Relaxed point defects in Mg7Al22O40 (Cm)

Each is one defect in a periodic cell, named by the atoms that it adds and removes. Nearby atoms may have rearranged, and its site needn't be the most stable one. Unless it was free, the lattice is the bulk crystal's, which may come from another functional.

One interstitial S atom (Al66Mg21O120S), loosely relaxed in r2SCAN:
208
Lattice="9.8203 0 0.0034 4.9101 8.517 0.0017 -3.3578 0 23.1524" pbc="T T T"
Mg 4.919 8.51 0
O 6.725 2.822 0.747
O 11.645 5.663 0.745
O 6.734 8.493 0.742
O 4.052 1.254 0.764
O 8.946 1.554 0.752
O 8.954 4.1 0.769
O 4.045 4.396 0.752
O 4.053 6.941 0.77
O 8.955 7.225 0.755
O 1.666 2.818 0.874
O 6.575 5.658 0.9
O 11.486 8.497 0.897
Al 2.481 1.392 1.813
Al 7.39 1.402 1.823
Al 9.845 2.813 1.823
Al 2.483 4.236 1.814
Al 7.39 4.228 1.828
Al 4.932 5.654 1.833
Al 7.395 7.077 1.824
Al 12.305 7.069 1.827
Al 9.845 8.489 1.831
O 8.196 2.81 2.816
O 3.295 5.652 2.817
O 8.206 8.482 2.811
O 0.928 1.532 2.933
O 3.124 2.808 2.945
O 5.844 1.229 2.985
O 10.758 4.067 2.953
O 5.833 4.374 2.972
O 8.031 5.646 2.98
O 5.845 6.908 2.986
O 10.749 7.212 2.97
O 12.944 8.488 2.973
Mg 4.922 2.796 3.582
Mg 9.853 5.623 3.571
Mg 4.939 8.487 3.575
Al 1.66 2.784 4.121
Al 6.564 5.625 4.146
Al 11.486 8.463 4.141
Mg 8.173 2.767 4.717
Mg 3.299 5.611 4.721
Mg 8.207 8.422 4.708
O 2.396 1.476 5.343
O 9.986 2.758 5.343
O 7.294 1.185 5.432
O 2.392 4.047 5.378
O 7.279 4.343 5.419
O 5.104 5.598 5.435
O 7.29 6.861 5.436
O 12.208 7.178 5.407
O 10.019 8.433 5.424
O 4.934 2.759 5.576
O 9.851 5.592 5.563
O 4.923 8.427 5.567
Al 5.758 1.33 6.478
Al 0.84 1.367 6.45
Al 3.239 2.751 6.486
Al 10.665 4.123 6.484
Al 5.741 4.189 6.492
Al 8.189 5.58 6.472
Al 5.73 6.999 6.498
Al 10.679 7.01 6.455
Al 13.111 8.421 6.496
O 1.624 2.718 7.334
O 9.039 6.939 7.549
O 11.491 8.399 7.535
O 9.047 1.236 7.605
O 4.185 1.409 7.594
O 6.523 2.784 7.59
O 4.166 4.051 7.624
O 9.044 4.28 7.588
O 6.562 5.599 7.577
O 11.365 5.625 7.646
O 4.13 7.066 7.608
O 6.47 8.418 7.588
Al 8.21 8.438 8.17
Al 8.276 2.76 8.294
Al 3.25 5.467 8.391
Al 9.82 5.713 8.846
Al 5.084 2.742 8.89
Al 4.983 8.385 8.89
Al 11.518 8.356 9.344
Al 6.474 5.623 9.423
O 6.008 1.4 9.744
O 10.38 7.136 9.83
S 1.964 3.604 9.893
O 5.578 4.192 9.897
O 8.22 5.687 9.927
O 5.618 7.049 9.915
O 8.094 8.471 9.896
O 13.188 8.454 9.949
O 0.635 1.134 9.99
O 8.332 2.843 10.026
O 10.342 4.425 9.954
O 3.463 5.793 10.079
O 3.922 2.421 10.264
Al 2.309 1.423 10.479
Al 8.986 1.441 11.046
Al 8.899 4.323 11.132
Al 4.103 7.129 11.142
Al 8.943 7.197 11.068
Al 3.989 4.283 11.154
Al 5.406 1.796 11.356
O -0.302 0.092 12.201
O 4.878 0.16 12.151
O 7.177 1.534 12.179
O 9.613 2.898 12.225
O 7.416 4.323 12.237
O 9.607 5.784 12.155
O 7.458 7.247 12.222
O 2.322 1.469 12.255
O 4.807 5.791 12.272
O 2.538 7.094 12.257
O 4.921 3.116 12.378
O 2.602 4.365 12.429
Al 1.577 2.993 12.781
Al 6.562 5.79 12.769
Al 11.504 8.465 12.847
Al 3.08 0.139 13.268
Al 7.96 2.935 13.309
Al 3.138 5.776 13.368
Al -0.174 0.093 13.941
Al 9.644 5.778 13.912
Al 4.736 2.983 14.085
O 1.582 0.086 14.536
O 3.851 1.456 14.493
O -1.088 1.571 14.479
O 8.776 4.292 14.512
O 8.785 7.277 14.487
O 6.522 0.072 14.59
O 1.59 2.934 14.567
O 6.516 2.926 14.594
O 3.872 4.436 14.636
O 1.578 5.784 14.572
O 6.533 5.774 14.558
O 3.868 7.137 14.559
Mg -0.103 2.927 15.647
Mg 4.807 0.088 15.66
Al 2.326 1.526 15.674
Al 7.255 1.486 15.709
Al 2.33 4.328 15.709
Al 7.27 4.374 15.693
Mg 4.824 5.786 15.701
Al 2.338 7.198 15.722
Al 7.263 7.166 15.671
O -1.876 0.089 16.745
O 3.091 0.086 16.706
O 3.031 2.907 16.734
O 8.015 2.918 16.727
O 7.962 5.769 16.725
O 5.775 1.388 16.777
O 0.858 1.611 16.757
O 0.868 4.21 16.788
O 5.798 4.459 16.78
O 3.082 5.771 16.753
O 5.806 7.066 16.786
O 10.681 7.307 16.79
Mg -0.053 0.073 17.441
Mg 4.852 2.928 17.45
Mg 9.772 5.756 17.443
Al 1.524 2.897 17.946
Al 6.433 0.076 17.957
Al 6.459 5.75 17.951
Al 3.123 0.059 18.521
Al 8.037 2.898 18.536
Al 3.121 5.74 18.555
O 4.859 0.058 19.117
O 7.182 1.423 19.103
O 2.261 1.525 19.086
O -0.047 2.885 19.118
O 2.275 4.254 19.103
O 7.182 4.369 19.095
O 4.868 5.731 19.12
O 7.193 7.097 19.101
O 2.261 7.21 19.103
O 0.017 0.042 19.337
O 4.927 2.887 19.342
O 9.841 5.723 19.342
Mg -1.694 0.043 20.324
Al 0.731 1.425 20.341
Al 5.636 1.488 20.341
Mg 3.215 2.88 20.323
Al 0.73 4.324 20.336
Al 5.642 4.27 20.344
Mg 8.131 5.722 20.327
Al 10.553 7.108 20.348
Al 5.639 7.163 20.337
O 6.378 0.04 21.22
O 1.469 2.872 21.216
O 6.383 5.715 21.218
O 1.448 0.028 21.438
O 6.354 2.871 21.441
O 1.449 5.708 21.44
O -0.716 1.326 21.513
O 4.177 1.563 21.497
O 4.191 4.17 21.516
O 9.093 4.401 21.498
O 9.106 7.009 21.52
O 4.181 7.236 21.496
Mg 3.249 0.022 22.103
Mg 8.159 2.861 22.095
Mg 3.249 5.701 22.109
Al -0.051 0.003 22.643
Al 4.853 2.849 22.646
Al 9.771 5.687 22.649
Mg 1.556 2.828 23.151
Mg 6.474 5.664 23.152

One interstitial S atom (Al66Mg21O120S, charge +2), loosely relaxed in r2SCAN:
208
Lattice="9.8203 0 0.0034 4.9101 8.517 0.0017 -3.3578 0 23.1524" pbc="T T T"
Mg 4.934 2.83 0.004
Mg 4.933 8.509 0.001
O 4.063 1.265 0.784
O 8.971 1.554 0.787
O 6.744 2.829 0.77
O 8.972 4.107 0.79
O 4.061 4.394 0.78
O 11.653 5.669 0.768
O 4.062 6.947 0.785
O 8.971 7.23 0.783
O 6.744 8.506 0.765
O 1.681 2.829 0.913
O 6.589 5.667 0.917
O 11.499 8.508 0.919
Al 2.498 1.403 1.829
Al 7.406 1.416 1.836
Al 9.857 2.828 1.841
Al 7.405 4.241 1.835
Al 2.498 4.254 1.828
Al 4.945 5.667 1.838
Al 7.406 7.092 1.832
Al 12.316 7.082 1.835
Al 9.856 8.506 1.841
O 8.215 2.827 2.844
O 3.305 5.668 2.836
O 8.215 8.504 2.837
O 5.853 1.253 3.008
O 0.947 1.561 2.993
O 3.135 2.828 2.999
O 10.768 4.091 2.999
O 5.852 4.399 3.002
O 8.039 5.664 3.006
O 5.854 6.929 3.003
O 10.762 7.24 3.004
O 12.948 8.508 3.008
Mg 4.947 2.826 3.573
Mg 9.856 5.662 3.558
Mg 4.945 8.506 3.555
Al 1.671 2.824 4.133
Al 6.576 5.66 4.143
Al 11.487 8.503 4.147
Mg 8.198 2.817 4.733
Mg 3.292 5.665 4.722
Mg 8.202 8.494 4.723
O 2.388 1.553 5.448
O 10.017 2.819 5.445
O 7.29 1.251 5.479
O 2.391 4.089 5.451
O 7.292 4.385 5.47
O 5.103 5.657 5.457
O 7.297 6.921 5.462
O 12.206 7.236 5.461
O 10.012 8.497 5.465
O 4.949 2.819 5.603
O 9.846 5.651 5.578
O 4.932 8.504 5.572
Al 0.835 1.41 6.466
Al 5.745 1.382 6.505
Al 3.283 2.819 6.482
Al 10.659 4.225 6.472
Al 5.747 4.255 6.497
Al 8.193 5.647 6.492
Al 5.744 7.071 6.473
Al 10.66 7.082 6.477
Al 13.105 8.502 6.499
O 9.063 1.318 7.612
O 4.124 1.484 7.601
O 1.653 2.819 7.571
O 4.133 4.151 7.608
O 9.061 4.317 7.609
O 6.559 5.659 7.597
O 11.391 5.66 7.622
O 9.059 6.969 7.594
O 4.149 7.176 7.586
O 6.474 8.497 7.613
O 11.469 8.485 7.611
O 6.476 2.815 7.69
Al 3.312 5.684 8.229
Al 8.213 8.465 8.208
Al 8.233 2.815 8.293
Al 4.977 2.83 8.901
Al 9.915 5.659 8.875
Al 5.007 8.494 8.881
Al 1.573 2.818 9.372
Al 6.463 5.676 9.423
Al 11.385 8.449 9.439
O 5.423 1.321 9.846
O 8.252 0.02 9.937
O 0.693 1.39 9.863
O 3.31 2.813 9.941
O 5.468 4.282 9.877
O 10.514 4.251 9.85
O 8.228 5.586 9.945
O 10.423 7.047 9.898
O 5.533 7.092 9.87
O 8.159 8.367 9.936
O 8.328 2.816 10.04
O 3.29 5.757 9.955
Al 3.819 1.219 10.904
Al 9.095 4.2 11.023
Al 3.863 4.412 10.998
Al -0.711 1.394 11.09
Al 8.92 7.015 11.092
Al 4.045 7.148 11.099
S 6.125 2.644 11.929
O 4.812 8.509 12.144
O 9.659 8.51 12.137
O 2.575 1.433 12.199
O -0.085 2.857 12.208
O 4.61 3.251 12.227
O 2.453 4.348 12.198
O 9.505 5.575 12.158
O 4.729 5.756 12.169
O 2.511 7.123 12.205
O 7.42 7.087 12.212
O 7.678 1.394 12.261
O 7.195 4.009 12.322
Al 6.543 0.009 12.784
Al 1.69 2.871 12.783
Al 6.448 5.744 12.791
Al 3.061 5.72 13.296
Al 8.007 8.51 13.293
Al 8.204 2.78 13.462
Al 9.658 5.682 13.924
Al 4.776 8.502 13.914
Al 4.787 2.87 14.057
O 1.625 0.004 14.501
O 6.542 0.039 14.542
O 3.899 1.372 14.479
O 1.635 2.846 14.546
O 8.813 4.188 14.505
O 3.867 4.351 14.519
O 1.589 5.702 14.507
O 6.534 5.673 14.539
O 3.874 7.044 14.492
O 8.799 7.173 14.478
O -0.966 1.466 14.562
O 6.574 2.846 14.635
Mg 4.84 0.009 15.656
Al 7.283 1.405 15.749
Al 2.375 1.451 15.692
Mg -0.047 2.846 15.72
Al 2.372 4.25 15.703
Al 7.28 4.282 15.728
Mg 4.828 5.699 15.67
Al 2.365 7.135 15.695
Al 7.286 7.085 15.69
O -1.849 0.002 16.731
O 3.122 0.008 16.694
O 3.081 2.846 16.712
O 8.046 2.847 16.745
O 3.107 5.696 16.707
O 7.98 5.687 16.709
O 5.798 1.307 16.783
O 0.919 1.539 16.778
O 0.911 4.155 16.776
O 5.799 4.39 16.771
O 5.813 6.994 16.753
O 10.711 7.225 16.758
Mg -0.025 0.007 17.451
Mg 4.886 2.85 17.476
Mg 9.795 5.689 17.457
Al 1.569 2.844 17.967
Al 6.456 5.691 17.959
Al 11.362 8.515 17.97
Al 3.146 0.004 18.53
Al 3.143 5.685 18.536
Al 8.062 2.844 18.567
O 4.881 -0.001 19.112
O 7.2 1.368 19.1
O 2.301 1.479 19.092
O -0.017 2.842 19.118
O 2.301 4.206 19.094
O 7.198 4.321 19.093
O 4.882 5.688 19.107
O 7.202 7.047 19.084
O 2.285 7.154 19.091
O 0.041 0.004 19.344
O 9.86 5.678 19.35
O 4.951 2.842 19.36
Mg -1.673 0 20.329
Mg 3.24 2.841 20.341
Mg 8.147 5.682 20.332
Al 5.657 7.129 20.349
Al 0.752 1.391 20.351
Al 5.66 1.449 20.358
Al 5.661 4.231 20.357
Al 0.75 4.288 20.351
Al 10.568 7.067 20.355
O 1.492 2.839 21.222
O 6.399 5.682 21.217
O 11.309 8.515 21.223
O -0.702 1.303 21.518
O 4.207 1.533 21.523
O 6.378 2.839 21.458
O 4.209 4.144 21.526
O 9.113 4.372 21.517
O 1.465 5.677 21.452
O 9.116 6.981 21.522
O 4.204 7.21 21.515
O 6.376 8.515 21.451
Mg 8.18 2.836 22.119
Mg 3.265 5.677 22.117
Mg 8.176 8.515 22.118
Al 4.876 2.835 22.659
Al 9.783 5.674 22.656
Al 4.875 8.511 22.653
Mg 6.485 5.668 23.153

One interstitial S atom (Al66Mg21O120S, charge +4), loosely relaxed in r2SCAN:
208
Lattice="9.8203 0 0.0034 4.9101 8.517 0.0017 -3.3578 0 23.1524" pbc="T T T"
Mg 4.921 2.83 0.029
Mg 9.831 5.68 0.033
Mg 4.929 8.513 0.034
O 4.056 1.269 0.794
O 8.963 1.565 0.774
O 6.734 2.836 0.764
O 8.963 4.108 0.773
O 4.054 4.402 0.773
O 11.645 5.674 0.766
O 4.052 6.945 0.771
O 8.966 7.243 0.795
O 6.736 8.515 0.787
O 1.674 2.837 0.929
O 6.585 5.675 0.93
O 11.499 8.514 0.928
Al 7.407 1.42 1.848
Al 2.493 4.26 1.848
Al 7.403 4.252 1.848
Al 12.317 7.091 1.85
Al 2.493 1.413 1.86
Al 9.855 2.838 1.855
Al 4.945 5.675 1.853
Al 7.404 7.1 1.86
Al 9.86 8.515 1.866
O 8.216 2.838 2.833
O 3.306 5.674 2.834
O 8.218 8.515 2.854
O 5.866 1.262 3.004
O 0.944 1.576 3.009
O 3.135 2.839 3.003
O 10.765 4.103 3.007
O 5.857 4.412 3.005
O 8.048 5.677 3.002
O 5.855 6.94 3.007
O 10.776 7.252 3.006
O 12.967 8.515 2.999
Mg 4.953 2.835 3.569
Mg 9.864 5.681 3.575
Mg 4.957 8.516 3.591
Al 1.679 2.84 4.153
Al 6.591 5.68 4.15
Al 11.513 8.516 4.15
Mg 3.317 0.003 4.743
Mg 8.228 2.845 4.723
Mg 3.314 5.675 4.725
O 5.137 0.003 5.451
O 7.335 1.269 5.457
O 2.41 1.572 5.47
O 10.037 2.842 5.465
O 2.413 4.104 5.461
O 7.328 4.421 5.452
O 5.126 5.683 5.457
O 7.319 6.952 5.47
O 12.244 7.253 5.457
O 0.068 0.004 5.605
O 4.96 2.837 5.575
O 9.88 5.691 5.582
Al 8.231 0 6.492
Al 0.869 1.439 6.493
Al 5.782 1.411 6.464
Al 3.312 2.835 6.49
Al 5.778 4.272 6.458
Al 10.689 4.257 6.476
Al 8.226 5.694 6.489
Al 5.778 7.084 6.494
Al 10.694 7.112 6.473
O 9.09 1.34 7.623
O 4.197 1.511 7.613
O 1.679 2.84 7.603
O 6.513 2.853 7.6
O 4.187 4.158 7.598
O 9.1 4.376 7.589
O 6.589 5.672 7.594
O 11.429 5.681 7.633
O 9.098 7.022 7.614
O 4.181 7.191 7.619
O 11.518 8.51 7.579
O 1.612 0.011 7.681
Al 8.251 2.88 8.173
Al 3.35 5.662 8.222
Al 3.362 0.007 8.269
Al 5.061 2.862 8.839
Al 9.968 5.681 8.876
Al 5.058 8.516 8.899
Al 1.588 2.852 9.414
Al 6.502 5.654 9.406
Al 11.452 8.481 9.372
O 5.693 1.439 9.823
O 0.604 1.449 9.927
O 3.361 2.784 9.939
O 8.209 2.967 9.904
O 5.565 4.238 9.891
O 10.475 4.269 9.883
O 8.265 5.721 9.924
O 5.569 7.076 9.879
O 10.507 7.099 9.88
O 3.434 0.038 10.026
O 8.291 0.005 9.958
O 3.366 5.621 9.956
Al 8.79 1.606 10.847
Al 4.289 1.389 10.928
Al 8.932 4.333 11.045
Al 4.034 6.966 10.964
Al 9.01 7.089 11.034
Al 4.058 4.224 11.051
O 4.612 2.724 12.125
O 9.64 2.95 12.122
O 9.667 5.699 12.129
O 5.079 8.3 12.068
O 4.863 0.025 12.175
O 7.558 1.419 12.179
O 2.562 4.327 12.197
O 7.424 4.258 12.203
O 4.8 5.641 12.178
O 2.658 7.12 12.188
O 7.525 7.134 12.238
O 2.2 1.261 12.337
Al 6.56 5.697 12.738
Al 1.515 3.102 12.767
Al 11.592 8.514 12.769
S 0.809 0.746 12.928
Al 7.981 2.857 13.259
Al 3.144 5.723 13.27
Al 8.311 8.385 13.28
Al 4.703 2.827 13.869
Al 9.64 5.649 13.873
O 6.351 8.488 14.22
O 3.81 1.305 14.444
O 6.445 2.841 14.487
O 1.599 2.877 14.523
O 8.751 4.202 14.494
O 3.849 4.284 14.496
O 1.559 5.654 14.5
O 6.537 5.678 14.536
O 3.796 7.005 14.547
O 8.791 7.131 14.535
O 11.384 8.507 14.537
O -1.14 1.485 14.559
Al 4.607 8.483 15.295
Mg -0.153 2.864 15.632
Mg 4.779 5.631 15.617
Al 7.188 1.435 15.655
Al 2.371 1.489 15.667
Al 2.319 4.244 15.672
Al 7.217 4.267 15.664
Al 7.296 6.982 15.695
Al 2.28 7.058 15.653
Mg 9.724 8.51 15.68
O 0.725 1.287 16.418
O 5.634 7.228 16.419
O 3.194 8.502 16.586
O 7.949 8.505 16.628
O 2.982 2.806 16.729
O 7.945 2.859 16.707
O 3.052 5.643 16.707
O 5.783 1.282 16.771
O 0.845 4.082 16.768
O 5.752 4.42 16.77
O 7.892 5.675 16.762
O 10.701 7.219 16.78
Mg 4.845 2.843 17.454
Mg 9.762 5.658 17.459
Mg 0.029 0.003 17.701
Al 1.54 2.921 18.024
Al 6.451 5.568 18.039
Al 11.297 8.507 18.009
Al 8.021 2.809 18.535
Al 3.115 5.69 18.535
Al 8.017 8.506 18.508
O 2.208 1.458 18.992
O -0.053 2.781 19.043
O 7.117 7.039 18.998
O 7.178 1.329 19.07
O 2.274 4.215 19.104
O 7.182 4.279 19.116
O 4.859 5.712 19.053
O 2.269 7.168 19.073
O 9.733 8.507 19.085
O 4.924 2.834 19.341
O 9.835 5.665 19.346
O 4.902 8.507 19.488
Mg 3.218 2.835 20.349
Al 0.707 1.384 20.429
Al 5.62 1.447 20.38
Al 5.64 4.194 20.401
Al 0.733 4.308 20.398
Mg 8.129 5.665 20.354
Al 5.619 7.118 20.434
Al 10.531 7.054 20.382
Mg 3.188 8.509 20.408
O 1.467 2.836 21.208
O 6.378 5.665 21.214
O 11.254 8.51 21.226
O 6.356 2.82 21.446
O 1.448 5.682 21.445
O 4.167 1.534 21.508
O 4.183 4.138 21.514
O 9.097 4.364 21.517
O 9.078 6.969 21.51
O 6.369 8.511 21.473
O -0.736 1.305 21.561
O 4.175 7.199 21.566
Mg 8.149 2.845 22.161
Mg 3.241 5.66 22.159
Mg 8.17 8.51 22.155
Al 4.848 2.83 22.689
Al 9.76 5.675 22.691
Al 4.854 8.513 22.718

One interstitial S atom (Al66Mg21O120S, charge -1, atomic moments summing to 0.8 μB), loosely relaxed in r2SCAN:
208
Lattice="9.8203 0 0.0034 4.9101 8.517 0.0017 -3.3578 0 23.1524" pbc="T T T"
Mg 0.011 0.001 0.012
Mg 4.921 2.84 0.011
Mg 9.83 5.679 0.019
O 1.823 0.002 0.777
O 4.048 1.275 0.791
O 8.958 1.566 0.794
O 6.733 2.839 0.779
O 8.957 4.113 0.797
O 4.052 4.406 0.794
O 11.647 5.678 0.777
O 4.052 6.951 0.795
O 8.956 7.245 0.793
O 6.578 0.001 0.915
O 1.668 2.84 0.915
O 6.582 5.679 0.92
Al 2.486 1.417 1.849
Al 7.396 1.424 1.85
Al 2.488 4.265 1.847
Al 12.307 7.091 1.849
Al 4.936 -0.001 1.854
Al 9.847 2.84 1.858
Al 7.397 4.254 1.855
Al 4.94 5.678 1.861
Al 7.397 7.103 1.854
O 3.296 0.003 2.858
O 8.206 2.837 2.861
O 3.297 5.678 2.858
O 5.845 1.262 3.002
O 0.937 1.579 3.001
O 3.127 2.845 2.995
O 10.755 4.108 3
O 5.849 4.413 3.003
O 8.037 5.679 3.008
O 5.85 6.942 3.004
O 10.75 7.248 2.994
O 12.944 8.514 2.997
Mg 0.031 -0.001 3.596
Mg 4.941 2.84 3.603
Mg 9.85 5.678 3.621
Al 1.668 2.852 4.167
Al 6.576 5.676 4.186
Al 11.481 8.504 4.166
Mg 8.203 2.835 4.772
Mg 3.308 5.676 4.773
Mg 8.197 8.515 4.772
O 7.302 1.243 5.444
O 2.397 1.597 5.438
O 2.378 4.109 5.446
O 5.128 5.672 5.446
O 12.186 7.244 5.43
O 10.025 2.846 5.456
O 7.301 4.409 5.462
O 7.299 6.939 5.468
O 10.02 8.507 5.453
O 0.038 0.004 5.582
O 4.95 2.833 5.589
O 9.847 5.673 5.613
Al 0.86 1.441 6.489
Al 5.761 1.394 6.498
Al 3.291 2.852 6.519
Al 10.668 4.248 6.536
Al 5.758 4.275 6.547
Al 8.175 5.673 6.548
Al 10.665 7.098 6.526
Al 13.108 8.491 6.502
Al 5.752 7.072 6.554
O 4.097 7.149 7.515
O 1.599 0.064 7.585
O 9.069 1.35 7.593
O 4.16 1.481 7.59
O 6.505 2.784 7.605
O 1.668 2.856 7.603
O 4.129 4.181 7.558
O 9.049 4.339 7.613
O 6.574 5.667 7.615
O 9.055 7.006 7.619
O 11.488 8.491 7.592
O 11.402 5.674 7.657
Al 8.217 2.848 8.313
Al 3.356 5.673 8.305
Al 8.216 8.505 8.311
Al 0.1 0.167 8.875
Al 5.022 2.711 8.897
Al 9.882 5.676 8.922
Al 1.641 2.891 9.517
Al 11.455 8.462 9.475
O 5.577 7.245 9.596
O 5.603 4.113 9.731
Al 6.429 5.693 9.67
O 8.305 0.048 9.891
O 5.588 1.337 9.879
O 0.681 1.485 9.911
O 3.406 2.757 9.882
O 10.454 4.281 9.865
O 10.493 7.053 9.883
O 8.292 2.828 10.026
O 3.453 5.653 10.045
O 8.293 5.671 10.011
O 8.303 8.475 10.027
Al 4.271 7.091 11.04
Al 4.056 1.361 11.104
Al 8.954 1.409 11.123
Al 4.245 4.204 11.092
Al 9 4.196 11.097
Al 9.028 7.115 11.112
O 5.684 5.825 11.346
O 2.284 3.995 11.901
O 12.229 7.228 11.987
O 4.754 2.733 12.127
O 2.558 1.28 12.231
O 7.467 1.48 12.236
O -0.127 2.773 12.218
O 9.932 5.649 12.222
O 4.752 8.493 12.162
O 9.746 8.514 12.214
O 7.625 4.252 12.305
O 7.696 7.053 12.351
Al 1.974 5.616 12.528
Al 6.569 0.09 12.767
Al 1.611 2.642 12.756
Al 6.678 5.671 12.788
S 4.267 5.398 13.063
Al 8.05 2.824 13.33
Al 8.08 8.498 13.348
Al -0.127 0.027 13.946
Al 4.795 2.782 13.904
Al 9.566 5.673 14.012
O 1.544 5.646 14.43
O 1.65 0.001 14.542
O 3.907 1.313 14.517
O -1.014 1.52 14.515
O 1.63 2.795 14.536
O 6.547 2.832 14.533
O 6.548 0.025 14.551
O 8.805 4.18 14.577
O 6.654 5.69 14.606
O 8.83 7.169 14.606
O 3.978 4.035 14.832
O 3.994 7.319 14.855
Mg 4.841 5.701 15.628
Mg 4.854 0.01 15.682
Al 2.371 1.427 15.691
Al 7.278 1.412 15.699
Mg -0.069 2.826 15.669
Al 2.372 4.217 15.658
Al 7.286 4.287 15.719
Al 7.295 7.074 15.73
Al 2.416 7.162 15.672
O 3.122 0.001 16.748
O 8.023 2.846 16.742
O 3.086 5.674 16.712
O -1.903 0.072 16.823
O 5.784 1.327 16.785
O 0.877 1.518 16.778
O 3.007 2.791 16.797
O 0.898 4.136 16.758
O 5.831 4.397 16.812
O 8.003 5.675 16.794
O 5.847 6.966 16.829
O 10.739 7.22 16.769
Mg 4.846 2.874 17.407
Mg 9.824 5.683 17.446
Mg 4.85 8.488 17.401
Al 1.536 2.825 17.942
Al 6.447 0.021 17.952
Al 6.48 5.676 17.965
Al 3.123 0.002 18.546
Al 8.033 2.839 18.543
Al 3.125 5.679 18.518
O 4.868 0 19.136
O 7.172 1.383 19.141
O 2.263 1.466 19.131
O -0.044 2.842 19.131
O 2.266 4.211 19.111
O 7.189 4.31 19.14
O 4.863 5.678 19.143
O 7.193 7.047 19.145
O 2.268 7.147 19.118
O 4.925 2.845 19.342
O 4.926 8.515 19.34
O 9.841 5.68 19.36
Mg -1.695 0.001 20.323
Al 0.73 1.391 20.338
Al 5.642 1.453 20.344
Mg 3.215 2.842 20.325
Al 5.637 4.235 20.344
Al 0.734 4.286 20.344
Mg 8.13 5.679 20.347
Al 5.638 7.124 20.342
Al 10.557 7.073 20.35
O 6.38 0.003 21.239
O 1.47 2.84 21.234
O 6.376 5.679 21.244
O 1.44 0.001 21.463
O -0.723 1.304 21.523
O 4.187 1.539 21.525
O 6.349 2.843 21.468
O 4.184 4.14 21.529
O 9.103 4.376 21.535
O 1.448 5.678 21.466
O 9.104 6.982 21.537
O 4.185 7.219 21.527
Mg 3.247 0.001 22.11
Mg 8.156 2.84 22.113
Mg 3.252 5.68 22.115
Al -0.051 0.002 22.656
Al 4.858 2.841 22.66
Al 9.778 5.678 22.664
